Relaxed surfaces of Zr4GaC3 (P63/mmc)

Miller indices refer to the conventional cell with roughly a = 3.3 Å, c = 25.0 Å. A slab's termination, or an adsorbate's site, needn't be the most stable one. Unless it was free, the lattice is the bulk crystal's, which may come from another functional.

A (0001) slab with F added as an adsorbate (24 C, 1 F, 8 Ga and 32 Zr atoms), relaxed in r2SCAN with the first 32 atoms held:
65
Lattice="6.6956 0 0 -3.3478 5.7986 0 0 0 37.5741" pbc="T T F"
Ga 1.674 0.966 6.32
Ga 5.022 0.966 6.32
Ga 0 3.866 6.32
Ga 3.348 3.866 6.32
Zr 0 0 8.507
Zr 3.348 0 8.507
Zr -1.674 2.899 8.507
Zr 1.674 2.899 8.507
C 0 1.933 9.692
C 3.348 1.933 9.692
C -1.674 4.832 9.692
C 1.674 4.832 9.692
Zr 1.674 0.966 11.146
Zr 5.022 0.966 11.146
Zr 0 3.866 11.146
Zr 3.348 3.866 11.146
C 0 0 12.459
C 3.348 0 12.459
C -1.674 2.899 12.459
C 1.674 2.899 12.459
Zr 0 1.933 13.771
Zr 3.348 1.933 13.771
Zr -1.674 4.832 13.771
Zr 1.674 4.832 13.771
C 1.674 0.966 15.24
C 5.022 0.966 15.24
C 0 3.866 15.24
C 3.348 3.866 15.24
Zr 0 0 16.407
Zr 3.348 0 16.407
Zr -1.674 2.899 16.407
Zr 1.674 2.899 16.407
Ga -0.002 1.942 18.675
Ga 3.349 2.047 18.671
Ga -1.769 4.766 18.669
Ga 1.773 4.767 18.668
Zr 1.677 2.891 20.94
Zr 5.023 2.891 20.943
Zr 0.003 5.79 20.909
Zr 3.349 5.788 20.936
C 1.681 0.955 22.092
C 5.019 0.956 22.089
C 0.001 3.863 22.092
C 3.35 3.858 22.105
Zr 0.004 1.923 23.571
Zr 3.349 1.921 23.568
Zr -1.67 4.825 23.566
Zr 1.675 4.824 23.561
C 1.676 2.891 24.871
C 5.025 2.89 24.88
C 0.003 5.789 24.873
C 3.35 5.789 24.872
Zr 5.024 0.941 26.183
Zr 1.677 0.956 26.188
Zr 0.016 3.864 26.183
Zr 3.337 3.864 26.182
C 0.008 1.921 27.68
C 3.346 1.921 27.679
C -1.671 4.828 27.678
C 1.676 4.823 27.664
Zr 1.677 2.887 28.816
Zr 5.024 2.89 28.776
Zr -3.342 5.79 28.816
Zr -0.001 5.791 28.817
F 1.677 0.956 30.059

A (0001) slab with F added as an adsorbate (24 C, 1 F, 8 Ga and 32 Zr atoms), relaxed in r2SCAN with the first 32 atoms held:
65
Lattice="6.6956 0 0 -3.3478 5.7986 0 0 0 37.5741" pbc="T T F"
Ga 1.674 0.966 6.32
Ga 5.022 0.966 6.32
Ga 0 3.866 6.32
Ga 3.348 3.866 6.32
Zr 0 0 8.507
Zr 3.348 0 8.507
Zr -1.674 2.899 8.507
Zr 1.674 2.899 8.507
C 0 1.933 9.692
C 3.348 1.933 9.692
C -1.674 4.832 9.692
C 1.674 4.832 9.692
Zr 1.674 0.966 11.146
Zr 5.022 0.966 11.146
Zr 0 3.866 11.146
Zr 3.348 3.866 11.146
C 0 0 12.459
C 3.348 0 12.459
C -1.674 2.899 12.459
C 1.674 2.899 12.459
Zr 0 1.933 13.771
Zr 3.348 1.933 13.771
Zr -1.674 4.832 13.771
Zr 1.674 4.832 13.771
C 1.674 0.966 15.24
C 5.022 0.966 15.24
C 0 3.866 15.24
C 3.348 3.866 15.24
Zr 0 0 16.407
Zr 3.348 0 16.407
Zr -1.674 2.899 16.407
Zr 1.674 2.899 16.407
Ga 3.348 1.931 18.676
Ga 0 2.06 18.67
Ga -1.564 4.771 18.671
Ga 1.564 4.771 18.671
Zr 0 0.001 20.913
Zr -1.673 2.902 20.944
Zr 1.673 2.902 20.944
Zr 0 5.798 20.948
C 1.667 0.965 22.093
C 5.028 0.965 22.093
C 0 3.866 22.109
C 3.348 3.874 22.094
Zr 0 1.932 23.566
Zr 3.348 1.939 23.584
Zr -1.679 4.832 23.58
Zr 1.679 4.832 23.58
C 0 0.002 24.883
C 3.348 0.002 24.864
C -1.674 2.9 24.881
C 1.674 2.9 24.881
Zr 1.663 0.974 26.186
Zr 5.033 0.974 26.186
Zr 0 3.855 26.185
Zr 3.348 3.868 26.232
C 0 1.935 27.57
C 3.348 1.94 27.716
C -1.679 4.831 27.712
C 1.679 4.831 27.712
Zr 3.348 0 28.747
Zr 0 0.065 28.834
Zr -1.618 2.87 28.833
Zr 1.618 2.87 28.833
F 0 1.929 30.207

A (0001) slab (24 C, 8 Ga and 32 Zr atoms), relaxed in r2SCAN with the first 32 atoms held:
64
Lattice="6.6956 0 0 -3.3478 5.7986 0 0 0 37.5741" pbc="T T F"
Ga 1.674 0.966 6.32
Ga 5.022 0.966 6.32
Ga 0 3.866 6.32
Ga 3.348 3.866 6.32
Zr 0 0 8.507
Zr 3.348 0 8.507
Zr -1.674 2.899 8.507
Zr 1.674 2.899 8.507
C 0 1.933 9.692
C 3.348 1.933 9.692
C -1.674 4.832 9.692
C 1.674 4.832 9.692
Zr 1.674 0.966 11.146
Zr 5.022 0.966 11.146
Zr 0 3.866 11.146
Zr 3.348 3.866 11.146
C 0 0 12.459
C 3.348 0 12.459
C -1.674 2.899 12.459
C 1.674 2.899 12.459
Zr 0 1.933 13.771
Zr 3.348 1.933 13.771
Zr -1.674 4.832 13.771
Zr 1.674 4.832 13.771
C 1.674 0.966 15.24
C 5.022 0.966 15.24
C 0 3.866 15.24
C 3.348 3.866 15.24
Zr 0 0 16.407
Zr 3.348 0 16.407
Zr -1.674 2.899 16.407
Zr 1.674 2.899 16.407
Ga 0.002 1.923 18.675
Ga 3.345 2.055 18.67
Ga -1.788 4.769 18.67
Ga 1.786 4.767 18.67
Zr 1.674 2.893 20.943
Zr 5.019 2.893 20.943
Zr -0.002 5.792 20.912
Zr 3.346 5.79 20.945
C 1.678 0.956 22.093
C 5.014 0.956 22.093
C -0.002 3.865 22.093
C 3.346 3.858 22.11
Zr -0.002 1.926 23.575
Zr 3.346 1.924 23.571
Zr -1.674 4.826 23.571
Zr 1.67 4.826 23.571
C 1.671 2.892 24.88
C 5.021 2.892 24.88
C -0.002 5.791 24.881
C 3.346 5.792 24.88
Zr 1.672 0.959 26.187
Zr 5.019 0.959 26.187
Zr -0.002 3.858 26.187
Zr 3.346 3.858 26.186
C -0.002 1.925 27.692
C 3.345 1.925 27.689
C -1.676 4.825 27.689
C 1.672 4.824 27.691
Zr 1.672 2.892 28.796
Zr 5.019 2.892 28.797
Zr -0.002 5.79 28.797
Zr 3.345 5.79 28.796

A (0001) slab with N added as an adsorbate (24 C, 8 Ga, 1 N and 32 Zr atoms), relaxed in RPBE with the first 32 atoms held:
65
Lattice="6.7308 0 0 -3.3654 5.8291 0 0 0 37.795" pbc="T T F"
Ga 1.683 0.972 6.31
Ga 5.048 0.972 6.31
Ga 0 3.886 6.31
Ga 3.365 3.886 6.31
Zr 0 0 8.568
Zr 3.365 0 8.568
Zr -1.683 2.915 8.568
Zr 1.683 2.915 8.568
C 0 1.943 9.747
C 3.365 1.943 9.747
C -1.683 4.858 9.747
C 1.683 4.858 9.747
Zr 1.683 0.972 11.214
Zr 5.048 0.972 11.214
Zr 0 3.886 11.214
Zr 3.365 3.886 11.214
C 0 0 12.529
C 3.365 0 12.529
C -1.683 2.915 12.529
C 1.683 2.915 12.529
Zr 0 1.943 13.845
Zr 3.365 1.943 13.845
Zr -1.683 4.858 13.845
Zr 1.683 4.858 13.845
C 1.683 0.972 15.325
C 5.048 0.972 15.325
C 0 3.886 15.325
C 3.365 3.886 15.325
Zr 0 0 16.487
Zr 3.365 0 16.487
Zr -1.683 2.915 16.487
Zr 1.683 2.915 16.487
Ga 0.006 1.941 18.805
Ga 3.374 1.938 18.804
Ga -1.672 4.851 18.805
Ga 1.687 4.853 18.805
Zr -1.67 2.907 21.124
Zr 1.695 2.907 21.122
Zr -3.352 5.821 21.124
Zr 0.013 5.821 21.124
C 1.696 0.965 22.288
C 5.061 0.964 22.287
C 0.014 3.878 22.288
C 3.378 3.878 22.288
Zr 0.017 1.938 23.764
Zr 3.375 1.938 23.764
Zr -1.67 4.85 23.759
Zr 1.696 4.846 23.764
C -1.669 2.908 25.085
C 1.696 2.907 25.082
C -3.351 5.821 25.085
C 0.012 5.821 25.085
Zr 1.696 0.944 26.405
Zr 5.061 0.964 26.352
Zr -0.004 3.888 26.405
Zr 3.396 3.888 26.405
C 0.03 1.944 27.864
C 3.363 1.944 27.864
C -1.669 4.85 27.918
C 1.696 4.831 27.864
Zr 1.696 2.907 28.973
Zr 3.476 0.048 29.096
Zr 6.648 0.048 29.096
Zr 5.062 2.795 29.096
N 5.062 0.964 30.133
